Relaxed structures: amorphous SiO2/HfO2 with an oxide layer of 50% Ag and 50% Ti

Each slab has the added oxide between SiO2 below and HfO2 above. Learned potentials melted, quenched and relaxed it. DFT then relaxed only its middle, for up to 12 steps.

A slab (Ag4Hf24O106Si24Ti4), relaxed in r2SCAN:
162
Lattice="10.5 0 0 0 10.5 0 0 0 29" pbc="T T F"
O 8.869 8.301 5.442
O 10.175 5.834 5.564
O 0.759 0.532 5.7
O 0.396 3.266 5.745
O 6.502 7.397 5.689
O 6.655 10.052 5.692
O 6.299 2.237 5.829
O 8.28 4 5.844
O 0.887 8.255 6.004
Si 10.03 7.358 6.13
Si 7.415 8.677 6.087
Si 9.808 4.388 6.238
O 5.803 4.938 6.242
Si 6.811 3.659 6.435
Si 0.844 1.93 6.55
Si 6.358 0.833 6.673
Si 0.954 9.727 6.686
Si 6.037 6.415 6.885
O 2.39 1.992 7.113
O 4.859 0.7 7.39
O 2.43 9.941 7.354
O 4.779 7.23 7.527
O 7.738 0.859 7.572
O 10.222 1.77 7.75
O 9.678 7.114 7.693
O 7.6 8.695 7.729
O 10.159 9.803 7.707
Si 3.263 0.778 7.824
O 9.866 4.404 7.853
O 6.827 3.411 8.032
O 7.197 6.24 8.043
Si 9.21 0.554 8.219
Si 8.287 7.394 8.462
O 2.878 5.903 8.594
O 4.265 3.652 8.851
Si 3.914 7.117 8.87
O 1.543 3.718 9.059
Si 5.842 3.464 9.265
Si 0.075 4.377 9.283
O 3.273 0.708 9.416
Si 2.929 4.479 9.402
O 3.275 8.5 9.364
O 9.279 0.464 9.831
O 6.455 4.737 10.028
O 0.31 5.784 10.135
O 8.238 7.536 10.078
O 4.711 6.561 10.219
Si 2.892 9.831 10.213
O 9.618 3.534 10.28
O 5.899 2.251 10.353
O 1.267 9.915 10.376
Si 10.495 0.265 10.92
O 2.935 4.702 11.015
Si 5.548 5.49 11.106
O 0.497 1.728 11.485
Si 7.903 7.085 11.613
O 3.697 9.908 11.59
O 3.559 2.313 11.791
Si 5.184 2.533 11.785
Si 10.041 3.022 11.765
Si 0.128 5.891 11.76
O 9.026 5.995 12.035
O 6.499 6.391 12.01
O 5.238 4.173 12.123
O 9.855 9.942 12.129
O 0.565 4.32 12.34
O 0.783 7.125 12.557
O 7.79 8.351 12.605
O 8.845 2.733 12.73
Ti 2.652 3.886 12.727
O 5.593 1.496 12.948
Ag 7.827 0.678 13.035
Hf 3.51 0.652 13.124
Hf 0.351 8.901 13.505
O 1.854 10.074 13.529
Ag 7.368 3.899 13.687
O 3.275 5.027 13.844
O 2.436 2.29 13.983
Si 7.697 8.365 14.244
O 8.853 9.452 14.522
O 8.208 6.892 14.722
O 6.268 8.773 14.879
O 3.897 0.058 15.059
O 10.445 0.794 15.089
O 3.733 7.52 15.183
O 6.324 5.192 15.276
O 0.396 8.488 15.522
Ti 4.432 5.748 15.556
Hf 1.727 1.4 15.697
Ti 4.635 9.04 15.718
Si 7.823 5.756 15.819
Ag 1.684 6.701 15.875
O 8.899 4.559 16.002
Ti 9.935 9.922 16.176
O 3.617 4.341 16.327
O 0.986 3.046 16.416
Ag 5.871 3.444 16.716
O 0.961 0.044 17.237
O 4.784 6.411 17.205
O 7.692 6.471 17.243
O 8.386 9.675 17.199
O 4.629 9.54 17.483
O 3.159 1.821 17.556
O 0.943 5.34 17.573
Hf 9.856 3.76 17.662
Hf 2.447 3.796 17.864
O 9.309 1.791 18.009
O 5.871 1.984 18.283
O 7.911 3.788 18.527
Hf 4.397 0.59 18.676
O 0.943 2.863 18.934
Hf 0.764 0.896 19.032
O 2.614 7.534 19.026
Hf 8.009 8.969 18.953
Hf 7.656 1.828 19.119
Hf 7.781 5.838 19.099
Hf 0.85 6.633 19.137
Hf 4.526 6.748 19.121
O 9.51 7.585 19.076
O 6.456 7.663 19.229
O 2.882 4.99 19.462
O 9.765 5.063 19.512
O 6.486 10.427 19.531
O 2.613 0.085 19.575
O 5.961 5.173 19.613
O 9.556 10.345 19.632
O 0.916 1.119 21.197
O 4.419 1.114 21.196
O 7.924 1.118 21.201
O 0.919 6.369 21.209
O 4.421 6.364 21.206
O 7.927 6.367 21.205
O 0.923 3.842 21.405
O 4.419 3.838 21.395
O 7.924 3.841 21.4
O 0.923 9.089 21.397
O 4.424 9.087 21.391
O 7.928 9.089 21.395
Hf 2.672 4.956 21.692
Hf 6.172 4.955 21.686
Hf 9.673 4.958 21.693
Hf 2.674 10.204 21.677
Hf 6.175 10.205 21.68
Hf 9.675 10.208 21.683
Hf 0.921 2.366 22.787
Hf 4.42 2.366 22.782
Hf 7.922 2.369 22.787
Hf 0.924 7.623 22.792
Hf 4.425 7.62 22.787
Hf 7.926 7.621 22.787
O 2.669 1.073 23.148
O 6.171 1.074 23.153
O 9.671 1.076 23.157
O 2.673 3.515 23.22
O 6.168 3.515 23.21
O 9.671 3.517 23.219
O 2.674 6.327 23.163
O 6.177 6.325 23.157
O 9.673 6.328 23.167
O 2.677 8.77 23.21
O 6.175 8.767 23.208
O 9.675 8.772 23.215

A slab (Ag4Hf24O106Si24Ti4), relaxed in r2SCAN:
162
Lattice="10.5 0 0 0 10.5 0 0 0 29" pbc="T T F"
O 4.819 0.511 5.463
O 2.461 5.691 5.627
O 5.513 8.206 5.615
O 1.726 8.403 5.73
O 7.354 10.024 5.731
O 10.147 10.12 5.704
O 2.208 0.648 5.791
O 3.628 3.132 5.817
O 5.112 5.533 5.804
O 7.657 6.452 5.769
O 10.402 6.494 5.997
Si 3.611 1.467 6.14
Si 5.764 9.775 6.059
Si 3.704 4.766 6.23
Si 6.106 6.777 6.207
Si 1.202 9.896 6.21
Si 1.471 6.856 6.265
Si 8.765 9.824 6.548
Si 8.962 6.721 6.739
O 8.879 8.307 7.144
O 8.666 0.412 7.738
O 3.866 1.414 7.74
O 5.441 9.821 7.666
O 6.324 6.992 7.813
O 1.096 9.805 7.814
O 8.414 3.063 7.885
O 3.632 4.993 7.851
O 1.766 6.825 7.874
O 8.94 5.704 8.019
Si 7.987 1.631 8.534
Si 5.03 0.634 8.557
O 6.371 1.542 8.607
Si 3.048 6.274 8.695
Si 8.961 4.293 8.815
O 4.09 7.516 8.893
O 0.04 3.918 9.176
Si 5.607 7.011 9.236
O 0.784 1.429 9.305
Si 0.989 10.324 9.359
Ag 10.458 7.225 9.615
O 5.548 5.452 9.694
O 8.82 1.808 9.962
O 4.806 0.15 10.051
Si 10.363 2.483 10.091
O 8 4.498 10.105
O 2.469 5.771 10.106
O 10.364 9.436 10.084
O 2.338 10.181 10.239
O 6.34 7.82 10.411
Si 6.514 4.685 10.754
Si 3.579 0.235 11.097
O 5.808 3.285 11.127
O 3.55 1.792 11.571
O 0.152 2.746 11.626
Si 2.636 5.616 11.728
O 6.657 5.703 12.001
Si 6.681 7.34 11.962
Ag 0.228 8.691 12.011
Si 4.507 3.017 12.1
O 3.66 4.401 12.079
O 3.223 7.055 12.213
O 3.767 9.718 12.322
O 1.21 5.325 12.368
O 8.126 7.876 12.356
Ag 9.186 0.45 12.773
O 5.556 7.922 12.956
Si 3.979 8.254 13.004
Hf 0.349 3.787 13.383
O 5.104 2.617 13.53
O 0.033 7.765 13.834
Ti 8.817 7.909 14.122
O 10.219 1.996 14.171
O 9.303 4.63 14.245
O 3.421 8.37 14.506
O 8.065 9.636 14.533
O 1.893 3.683 14.68
O 7.7 1.951 14.802
O 7.729 6.633 14.928
Ti 5.932 2.387 15.143
O 2.502 1.092 15.43
Si 9.211 1.977 15.428
Ag 2.596 6.217 15.353
Ti 8.13 5.059 15.611
O 6.509 4.142 15.66
O 5.176 0.778 15.751
Si 2.561 2.678 15.782
Hf 3.267 9.805 15.97
O 4.094 3.215 16.094
Si 8.569 9.783 16.075
O 9.475 0.602 16.237
O 9.395 8.381 16.15
O 9.436 3.196 16.512
O 5.044 8.994 16.833
O 1.889 8.601 16.926
O 1.68 2.908 17.2
O 9.255 5.697 17.164
O 4.025 5.833 17.326
O 6.678 2.265 17.391
O 1.199 5.736 17.416
O 7.558 9.803 17.372
O 6.576 5.799 17.534
Hf 0.014 7.524 17.586
Hf 5.513 0.488 17.733
Hf 5.193 4.022 17.731
Ti 0.042 4.204 17.769
Hf 5.227 7.385 17.909
O 3.437 10.478 17.944
O 10.476 9.412 18.424
O 4.476 2.107 18.475
Hf 2.03 9.372 18.926
Hf 2.586 2.408 19.028
O 9.105 4.06 19.022
Hf 2.619 5.916 18.951
Hf 7.893 5.852 19.01
O 9.001 7.53 18.991
Hf 7.864 2.377 19.061
O 3.644 7.715 19.075
O 3.715 4.239 19.194
Hf 8.57 9.64 19.203
O 9.194 0.986 19.266
O 1.169 4.077 19.395
O 6.613 0.545 19.491
O 1.516 0.741 19.547
O 6.523 4.083 19.463
O 1.176 7.446 19.452
O 6.467 7.52 19.483
O 2.431 2.37 21.121
O 7.684 2.37 21.139
O 2.426 5.869 21.12
O 7.679 5.874 21.138
O 2.432 9.383 21.122
O 7.687 9.38 21.139
O 5.158 2.372 21.331
O 10.401 2.37 21.325
O 5.153 5.874 21.324
O 10.399 5.869 21.321
O 5.159 9.375 21.33
O 10.404 9.372 21.326
Hf 1.019 0.622 21.607
Hf 6.273 0.624 21.624
Hf 1.015 4.12 21.604
Hf 6.269 4.123 21.62
Hf 1.014 7.621 21.603
Hf 6.268 7.623 21.621
Hf 3.678 2.372 22.711
Hf 8.935 2.368 22.721
Hf 3.677 5.872 22.709
Hf 8.933 5.868 22.72
Hf 3.681 9.375 22.709
Hf 8.938 9.37 22.721
O 2.388 0.627 23.082
O 4.828 0.622 23.143
O 7.642 0.623 23.1
O 10.085 0.619 23.142
O 2.384 4.123 23.078
O 4.824 4.125 23.139
O 7.637 4.121 23.095
O 10.081 4.119 23.139
O 2.385 7.624 23.072
O 4.823 7.623 23.14
O 7.638 7.623 23.095
O 10.081 7.617 23.137

A slab (Ag4Hf24O106Si24Ti4), relaxed in r2SCAN:
162
Lattice="10.5 0 0 0 10.5 0 0 0 29" pbc="T T F"
O 3.032 5.545 5.38
O 1.016 7.548 5.415
O 3.666 2.724 5.457
O 10.329 9.98 5.606
O 8.821 7.913 5.682
O 4.324 0.111 5.842
O 6.169 8.656 5.805
O 1.853 0.997 5.988
O 6.963 6.157 6.045
O 3.54 8.05 6.043
O 9.912 2.078 6.102
Si 3.625 4.202 6.147
Si 2.386 6.914 6.062
Si 10.304 8.427 6.084
Si 3.38 1.358 6.309
Si 7.364 7.682 6.349
Si 0.332 0.782 6.424
Si 4.714 9.126 6.386
O 7.902 3.769 6.534
O 5.187 4.408 6.514
O 10.488 4.592 6.826
Si 6.7 4.818 6.891
Si 9.413 3.357 6.969
O 2.556 3.998 7.37
O 1.871 6.428 7.546
O 10.494 8.426 7.714
Si 1.29 4.928 7.782
O 3.558 1.579 7.916
O 7.48 7.823 7.948
O 0.295 0.471 8.027
O 4.841 9.188 7.988
O 9.469 2.91 8.53
O 6.757 5.049 8.503
Si 10.331 9.633 8.803
O 4.723 3.605 9.13
O 8.793 9.742 9.229
Si 4.123 2.108 9.282
O 0.782 4.644 9.296
Si 7.804 8.476 9.386
Si 5.106 9.754 9.484
O 5.169 0.882 9.675
Si 5.883 4.495 9.743
Si 9.976 3.808 9.843
O 6.49 9.132 10.046
O 0.808 9.436 10.074
O 2.847 2.201 10.251
O 5.292 5.831 10.426
O 8.483 7.432 10.389
O 8.972 4.909 10.545
O 4.033 9.167 10.524
O 6.421 3.521 10.939
O 10.349 2.774 11.027
Si 8.575 6.218 11.447
Si 1.247 9.56 11.63
Si 2.832 1.873 11.828
O 2.137 0.407 11.948
Si 5.525 5.987 12.027
Si 3.829 8.604 12.028
O 2.236 8.349 12.078
O 7.137 6.133 12.224
O 4.389 2.122 12.268
Si 5.657 3.198 12.391
O 4.638 7.255 12.418
Ag 6.268 0.318 12.481
O 10.425 9.473 12.538
Si 0.284 2.894 12.599
O 9.616 6.585 12.635
O 1.907 2.893 12.656
O 5.037 4.657 12.812
O 4.389 9.568 13.213
O 6.716 2.548 13.344
O 10.266 4.244 13.254
O 10.194 1.676 13.457
Si 10.345 5.752 13.832
Ti 9.661 10.494 13.84
O 7.881 0.04 13.973
O 1.305 6.263 14.302
Hf 4.67 8.645 15.019
O 5.09 6.706 15.094
Ag 7.43 3.027 15.242
O 9.713 5.699 15.351
O 9.706 10.122 15.622
Ag 7.538 5.881 15.806
O 3.069 8.892 15.967
O 6.177 9.447 16.015
Hf 7.869 0.228 16.073
Ti 1.115 5.891 16.164
O 2.75 4.955 16.253
O 5.773 4.31 16.437
Ti 4.491 5.61 16.433
O 8.398 1.998 16.934
O 1.255 7.246 17.303
Ag 9.691 8.515 17.484
O 0.543 4.846 17.743
O 4.55 7.246 17.651
O 7.487 7.216 17.724
O 0.873 2.333 17.933
O 1.05 10.023 17.899
O 7.737 9.987 17.939
O 4.299 2.379 17.971
Hf 2.601 8.841 17.975
O 7.745 4.408 18.117
O 4.397 9.903 18.084
Hf 9.558 3.375 18.173
Hf 6.126 8.66 18.229
Hf 2.561 3.405 18.347
O 4.272 4.797 18.254
Ti 5.903 3.635 18.351
O 6.351 2.042 19.252
Hf 0.837 0.765 19.423
Hf 4.357 0.867 19.445
Hf 7.845 6.09 19.397
Hf 0.746 6.155 19.434
O 9.579 7.162 19.456
O 2.539 7.322 19.488
Hf 7.943 0.682 19.564
O 9.464 2.016 19.566
Hf 4.297 6.292 19.579
O 2.592 1.996 19.755
O 6.055 7.317 19.8
O 2.406 4.733 19.899
O 6.031 4.729 19.919
O 9.634 4.671 19.884
O 2.625 10.016 19.907
O 6.128 10.017 19.939
O 9.619 10.062 19.985
O 0.822 0.643 21.59
O 4.329 0.645 21.585
O 7.832 0.639 21.594
O 0.818 5.891 21.59
O 4.328 5.89 21.586
O 7.824 5.889 21.59
O 0.822 3.366 21.779
O 4.325 3.369 21.779
O 7.823 3.362 21.779
O 0.827 8.618 21.781
O 4.331 8.62 21.77
O 7.833 8.615 21.781
Hf 2.573 4.486 22.072
Hf 6.077 4.487 22.073
Hf 9.572 4.485 22.072
Hf 2.58 9.738 22.068
Hf 6.083 9.738 22.068
Hf 9.579 9.738 22.079
Hf 0.825 1.902 23.171
Hf 4.327 1.903 23.168
Hf 7.825 1.901 23.174
Hf 0.824 7.152 23.17
Hf 4.326 7.155 23.163
Hf 7.826 7.15 23.172
O 2.581 0.614 23.535
O 6.077 0.614 23.537
O 2.574 5.866 23.536
O 6.077 5.864 23.542
O 9.574 5.861 23.542
O 9.58 0.613 23.551
O 2.574 3.054 23.599
O 6.074 3.055 23.603
O 9.573 3.053 23.599
O 2.58 8.305 23.593
O 6.074 8.306 23.593
O 9.576 8.303 23.606

A slab (Ag4Hf24O106Si24Ti4), relaxed in r2SCAN:
162
Lattice="10.5 0 0 0 10.5 0 0 0 29" pbc="T T F"
O 9.397 2.346 5.345
O 0.727 4.237 5.379
O 8.346 4.826 5.352
Si 9.644 3.925 5.747
O 1.41 1.772 5.815
O 10.32 10.194 5.836
O 3.377 3.662 6.023
O 6.551 6.678 5.959
Si 10.37 1.303 6.131
Si 1.814 3.294 6.225
O 2.364 9.515 6.34
Si 7.235 5.285 6.469
O 6.019 4.172 6.614
O 4.699 8.564 6.564
Si 0.819 9.331 6.791
O 4.219 6.012 6.884
Si 4.443 4.417 7.006
Si 5.361 7.169 6.951
O 0.429 7.787 7.119
O 9.6 4.135 7.334
Si 3.451 9.07 7.468
O 9.992 1.498 7.713
O 1.483 3.366 7.823
O 7.773 5.666 7.978
O 2.749 7.837 8.306
O 0.869 9.965 8.291
O 4.112 3.984 8.531
Si 0.24 4.218 8.453
Si 1.226 7.245 8.468
O 5.928 7.349 8.479
O 4.053 10.207 8.471
O 0.948 5.666 8.564
Si 7.383 6.854 8.941
O 8.398 8.104 8.941
Si 10.428 0.563 8.966
O 6.628 10.094 9.103
Si 5.112 9.91 9.685
Si 7.945 9.429 9.796
O 9.15 10.466 9.769
O 10.013 3.945 9.873
O 0.692 7.791 9.91
O 0.782 1.421 10.024
Si 4.253 3.586 10.077
O 5.694 2.814 10.272
O 3.171 2.435 10.355
O 4.934 8.46 10.425
O 7.013 6.441 10.471
O 4.963 0.387 10.949
O 4.354 4.846 11.116
Si 1.806 2.017 11.162
Ag 7.474 4.186 11.175
Si 6.144 7.697 11.196
O 7.35 8.836 11.229
Si 10.49 4.279 11.422
Si 5.582 1.741 11.525
Si 0.501 7.431 11.486
O 1.368 3.524 11.637
O 0.075 5.858 11.604
O 1.933 7.628 12.231
O 9.836 8.296 12.176
O 7.034 1.816 12.261
O 1.862 1.077 12.413
O 9.389 3.621 12.425
O 5.489 6.923 12.415
Si 4.734 5.463 12.598
O 4.68 2.272 12.762
Ag 3.069 10.106 13.163
O 3.388 5.75 13.402
O 5.813 4.623 13.471
Ti 8.581 8.245 13.607
Si 2.577 7.14 13.663
Ti 6.226 2.659 13.774
O 6.926 9.007 13.835
O 8.424 6.489 14.003
Si 9.42 3.404 14.089
O 3.677 8.298 14.074
O 7.83 3.65 14.513
O 9.56 1.897 14.643
Ag 0.966 0.591 14.663
O 10.421 4.481 14.699
O 1.431 6.844 14.711
Ti 5.441 8.545 14.836
O 6.343 1.538 15.069
O 9.63 8.452 15.053
Ti 6.886 5.359 15.241
O 5.882 6.872 15.239
Hf 10.114 6.393 15.375
Hf 8.045 1.643 16.198
O 5.296 9.58 16.238
O 5.857 4.48 16.326
O 8.479 5.341 16.436
O 1.33 9.793 16.437
O 8.418 10.323 16.394
Hf 9.931 9.267 17.084
O 10.473 7.161 17.172
O 9.175 2.907 17.46
Ag 1.735 5.076 17.464
O 6.632 1.622 17.721
Si 8.753 4.471 17.814
O 3.605 6.305 17.831
O 6.698 6.891 17.836
O 3.483 1.252 17.88
Hf 5.267 0.04 18.027
Hf 5.389 5.47 18.141
O 0.003 0.541 18.165
Hf 2.011 10.304 18.239
O 10.034 5.004 18.603
O 7.369 4.325 18.67
O 3.767 9.271 18.692
O 1.616 3.292 18.82
O 9.043 8.577 18.779
O 1.342 8.568 19.011
O 6.505 9.619 19.138
O 4.894 3.779 19.223
Hf 10.454 2.154 19.29
Hf 10.358 7 19.303
Hf 3.218 7.479 19.431
Hf 3.332 2.52 19.462
Hf 6.744 2.543 19.506
Hf 7.184 7.842 19.455
O 5.119 1.284 19.931
O 8.562 1.708 19.924
O 5.146 6.643 19.932
O 1.703 1.069 19.963
O 1.668 6.276 20.004
O 8.58 6.461 20.08
O 3.37 2.417 21.597
O 6.87 2.419 21.598
O 10.364 2.421 21.599
O 3.369 7.669 21.609
O 6.871 7.671 21.61
O 10.363 7.672 21.611
O 3.372 5.144 21.8
O 6.874 5.144 21.802
O 10.372 5.146 21.805
O 3.372 10.39 21.794
O 6.873 10.391 21.797
O 10.371 10.393 21.797
Hf 1.621 1.006 22.08
Hf 5.123 1.005 22.08
Hf 8.621 1.009 22.083
Hf 1.622 6.258 22.094
Hf 5.124 6.257 22.094
Hf 8.622 6.261 22.097
Hf 3.372 3.668 23.183
Hf 6.873 3.668 23.185
Hf 10.372 3.67 23.186
Hf 3.372 8.924 23.189
Hf 6.872 8.923 23.192
Hf 10.371 8.925 23.193
O 1.621 2.376 23.551
O 5.122 2.374 23.552
O 8.62 2.376 23.557
O 1.625 4.816 23.617
O 5.122 4.815 23.616
O 8.623 4.817 23.618
O 1.619 7.629 23.564
O 5.121 7.628 23.566
O 8.619 7.629 23.572
O 1.623 10.071 23.611
O 5.121 10.071 23.612
O 8.622 10.072 23.614

A slab (Ag4Hf24O106Si24Ti4), relaxed in r2SCAN:
162
Lattice="10.5 0 0 0 10.5 0 0 0 29" pbc="T T F"
O 9.19 0.723 5.347
O 6.332 1.3 5.326
O 3.861 0.31 5.49
O 1.359 10.039 5.573
O 3.289 8.157 5.753
O 3.444 5.372 5.906
Si 7.74 1.018 6.101
Si 2.856 9.693 6.136
Si 10.483 0.13 6.218
Si 4.929 1.329 6.18
O 4.402 2.863 6.26
Si 3.821 6.833 6.532
O 5.456 6.79 6.55
O 7.414 4.981 6.819
O 1.947 3.514 6.905
Si 3.469 4.04 6.856
O 8.003 7.577 6.915
O 7.447 10.14 6.882
O 0.426 1.409 7.088
O 7.867 2.301 7.087
O 9.841 3.925 7.053
O 9.927 9.384 7.091
Si 6.879 6.454 7.244
Si 0.567 2.962 7.48
Si 8.284 3.799 7.515
Si 8.409 9.022 7.52
O 5.157 0.792 7.714
O 3.045 9.826 7.766
O 3.082 6.84 8.011
O 3.98 4.497 8.361
O 5.314 8.679 8.534
Si 4.472 10.071 8.539
Ag 0.805 8.534 8.747
O 6.716 6.516 8.863
O 0.556 2.949 9.098
O 8.104 3.951 9.107
O 8.279 9.181 9.113
Si 3.437 5.792 9.226
Si 5.72 7.522 9.637
O 2.799 2.032 10.023
O 4.554 0.114 10.056
O 4.508 6.592 10.147
O 2.238 5.357 10.187
Si 1.23 2.283 10.407
O 2.062 8.973 10.358
O 9.282 7.351 10.566
Si 8.181 8.548 10.608
Si 8.089 3.693 10.687
O 6.619 8.119 10.83
O 0.658 0.818 10.86
Si 3.77 1.168 11.005
O 8.694 2.232 11.045
O 6.595 3.784 11.328
O 8.91 4.898 11.334
Si 1.597 10.029 11.428
O 1.164 3.42 11.58
Si 1.728 4.949 11.692
Si 9.524 6.283 11.794
O 4.628 2.208 11.853
O 8.471 9.405 11.978
O 2.89 0.332 12.058
O 0.579 6.017 12.095
Si 5.897 2.921 12.508
O 0.889 9.313 12.694
Ti 8.757 1.696 12.811
O 2.897 5.038 12.8
O 8.72 6.956 13.036
O 6.862 1.754 13.102
Si 8.368 8.506 13.406
O 9.202 3.184 13.461
O 10.341 0.953 13.716
O 5.444 3.9 13.754
O 6.907 8.66 14.021
Si 0.328 9.925 14.075
Ti 4.032 5.106 14.234
O 9.493 9.059 14.408
O 4.626 6.77 14.576
O 4.284 9.791 14.833
Ti 5.39 8.409 15.032
Ag 5.912 1.212 15.191
Hf 10.337 2.602 15.188
O 1.315 9.946 15.321
O 8.407 1.598 15.411
Ag 7.022 3.798 15.416
O 1.798 2.463 15.481
O 10.075 4.506 15.451
O 3.274 4.621 15.758
Hf 2.988 10.464 16.317
Ag 2.368 6.699 16.551
O 5.87 8.578 16.749
Si 8.704 0.988 16.878
O 8.614 9.875 16.898
Ti 2.431 3.354 17.003
O 4.835 0.818 17.119
O 10.147 1.684 17.192
Hf 9.527 5.19 17.222
O 8.014 3.822 17.306
O 3.058 8.917 17.442
O 8.287 6.742 17.481
O 2.345 1.365 17.704
O 0.375 6.847 17.726
O 1.035 4.185 17.785
O 7.546 1.324 18.001
Hf 6.507 9.976 18.013
O 3.946 3.404 18.215
O 4.051 6.323 18.232
Hf 9.591 8.5 18.18
O 0.231 9.958 18.867
O 7.686 8.745 18.979
Hf 4.142 1.474 19.119
Hf 3.925 8.127 19.099
Hf 0.604 1.317 19.207
Hf 7.695 3.183 19.17
O 9.297 4.94 19.286
O 4.917 9.988 19.26
O 6.474 4.856 19.368
Hf 7.574 6.609 19.427
Hf 4.336 4.949 19.568
Hf 0.856 5.864 19.562
O 5.838 2.348 19.842
O 9.429 2.271 19.856
O 5.715 7.363 19.922
O 9.53 7.406 19.925
O 2.225 7.542 19.919
O 2.374 1.942 19.999
O 2.409 4.81 19.994
O 0.627 0.928 21.551
O 4.124 0.929 21.553
O 7.626 0.928 21.552
O 0.628 6.179 21.556
O 4.125 6.178 21.557
O 7.623 6.18 21.556
O 0.625 3.45 21.744
O 4.125 3.451 21.749
O 7.626 3.451 21.747
O 0.625 8.7 21.747
O 4.128 8.703 21.746
O 7.624 8.7 21.75
Hf 2.374 2.333 22.037
Hf 5.875 2.333 22.037
Hf 9.375 2.332 22.037
Hf 2.376 7.583 22.04
Hf 5.874 7.582 22.043
Hf 9.375 7.582 22.041
Hf 0.626 4.916 23.135
Hf 4.125 4.917 23.138
Hf 7.625 4.917 23.136
Hf 0.626 10.167 23.133
Hf 4.127 10.167 23.134
Hf 7.626 10.166 23.135
O 2.374 0.956 23.509
O 5.876 0.951 23.504
O 9.375 0.952 23.506
O 2.375 6.207 23.512
O 5.872 6.202 23.512
O 9.375 6.203 23.51
O 2.373 3.765 23.564
O 5.876 3.761 23.566
O 9.376 3.763 23.564
O 2.377 9.017 23.562
O 5.874 9.011 23.571
O 9.376 9.013 23.567

A slab (Ag4Hf24O106Si24Ti4), relaxed in r2SCAN:
162
Lattice="10.5 0 0 0 10.5 0 0 0 28" pbc="T T F"
O 4.816 9.271 5.111
O 5.303 1.534 5.238
O 2.946 6.941 5.335
O 7.318 10.379 5.323
O 1.127 8.597 5.426
O 5.71 4.229 5.539
Si 5.718 0.02 5.685
O 1.994 0.681 5.755
O 5.503 6.865 5.819
Si 4.252 7.87 5.827
O 0.053 6.23 5.902
O 7.854 5.862 6.037
Si 1.434 7.113 6.021
O 9.991 10.393 6.029
Si 5.011 2.874 6.12
O 3.381 3.003 6.086
O 0.699 2.908 6.195
Si 8.499 0.38 6.335
O 8.59 2.023 6.312
Si 6.28 5.552 6.326
Si 1.025 9.971 6.254
Si 2.096 2.129 6.511
Si 9.253 5.872 6.87
Si 9.8 2.844 7.042
O 5.594 0.103 7.308
O 3.852 8.416 7.294
O 9.397 4.352 7.408
O 1.685 7.072 7.64
O 5.571 2.79 7.664
O 1.512 9.627 7.784
O 8.112 10.235 7.778
O 6.005 5.307 7.927
O 2.183 1.842 8.116
O 9.069 6.907 8.133
Si 2.499 8.381 8.176
O 10.091 1.973 8.379
Si 6.66 10.375 8.49
Si 5.738 3.947 8.803
Si 1.004 1.909 9.231
O 6.223 8.962 9.182
O 6.493 0.979 9.567
O 4.487 4.441 9.686
Si 8.845 6.882 9.739
O 2.624 8.721 9.749
O 6.808 3.437 9.949
O 7.277 6.732 10.029
O 1.048 0.549 10.111
O 1.204 3.253 10.118
Si 6.204 7.884 10.381
O 9.421 8.259 10.415
O 4.808 7.061 10.518
O 9.488 5.632 10.559
Si 6.502 2.045 10.743
Si 1.944 9.844 10.732
O 2.615 5.551 10.851
Si 4.248 5.564 10.854
O 4.966 2.071 11.33
Si 1.844 4.179 11.302
O 3.149 0.061 11.519
O 6.742 8.623 11.726
O 7.534 1.368 11.788
O 1.033 9.023 11.788
Si 10.002 8.533 11.919
Si 9.81 5.533 12.149
O 2.79 3.309 12.238
Si 4.203 0.971 12.28
O 0.665 4.705 12.275
O 4.885 5.088 12.277
Ti 7.211 10.213 12.552
O 9.948 7.085 12.698
O 5.408 0.042 12.831
O 9.172 9.666 12.757
O 8.795 4.735 13.129
Ti 4.364 3.601 13.409
O 3.716 1.611 13.704
O 5.915 2.761 13.864
Ag 6.35 5.413 14.128
O 0.913 0.405 14.239
O 9.195 2.27 14.301
Ag 1.53 2.734 14.251
O 7.361 0.082 14.388
Si 9.11 3.862 14.526
Hf 9.464 0.317 14.634
Hf 5.514 1.059 14.941
O 3.919 4.337 14.945
O 0.059 4.356 15.142
Ag 0.302 6.7 15.148
O 4.099 10.015 15.069
Ti 2.279 10.08 15.175
O 7.804 4.283 15.424
O 1.456 8.565 15.633
O 9.27 9.018 15.705
O 5.057 2.299 16.48
O 6.194 0.197 16.756
O 9.403 0.583 16.826
O 2.202 2.867 16.844
O 1.924 0.235 16.86
Ag 4.284 8.94 16.872
Hf 3.979 3.985 17.027
O 2.327 5.422 16.979
O 9.33 5.646 17.043
O 5.892 4.986 17.129
Hf 7.721 9.435 17.094
O 9.297 3.186 17.188
Hf 0.626 4.11 17.249
Ti 7.788 4.333 17.317
Hf 0.314 9.403 17.273
O 6.673 7.809 17.36
O 0.9 7.763 18.249
O 9.117 8.613 18.275
Hf 5.65 1.4 18.387
O 7.301 2.773 18.418
Hf 2.321 1.48 18.492
Hf 9.216 1.669 18.541
Hf 5.765 6.467 18.511
O 4.124 7.705 18.522
Hf 2.497 6.603 18.57
Hf 9.548 6.728 18.628
O 4.011 2.682 18.673
O 0.586 2.633 18.751
O 4.051 0.178 18.948
O 7.582 0.176 18.903
O 0.523 0.086 18.979
O 4.07 5.234 18.968
O 0.608 5.338 19.006
O 7.673 5.568 18.97
O 2.332 1.272 20.636
O 5.828 1.269 20.638
O 9.333 1.268 20.642
O 2.334 6.522 20.644
O 5.83 6.518 20.647
O 9.329 6.518 20.647
O 2.327 3.995 20.839
O 5.829 3.994 20.838
O 9.333 3.991 20.838
O 2.328 9.246 20.842
O 5.831 9.241 20.837
O 9.33 9.242 20.833
Hf 0.58 5.107 21.131
Hf 4.079 5.109 21.132
Hf 7.582 5.108 21.129
Hf 0.579 10.358 21.123
Hf 4.081 10.356 21.124
Hf 7.579 10.357 21.123
Hf 2.329 2.519 22.224
Hf 5.828 2.521 22.222
Hf 9.33 2.522 22.225
Hf 2.329 7.772 22.228
Hf 5.831 7.77 22.229
Hf 9.33 7.774 22.226
O 0.587 1.226 22.597
O 4.081 1.226 22.596
O 7.573 1.229 22.594
O 7.581 3.668 22.649
O 0.586 6.479 22.6
O 4.08 6.475 22.606
O 7.582 6.478 22.602
O 4.081 8.916 22.65
O 7.581 8.919 22.65
O 0.578 3.666 22.657
O 4.076 3.666 22.652
O 0.576 8.919 22.651
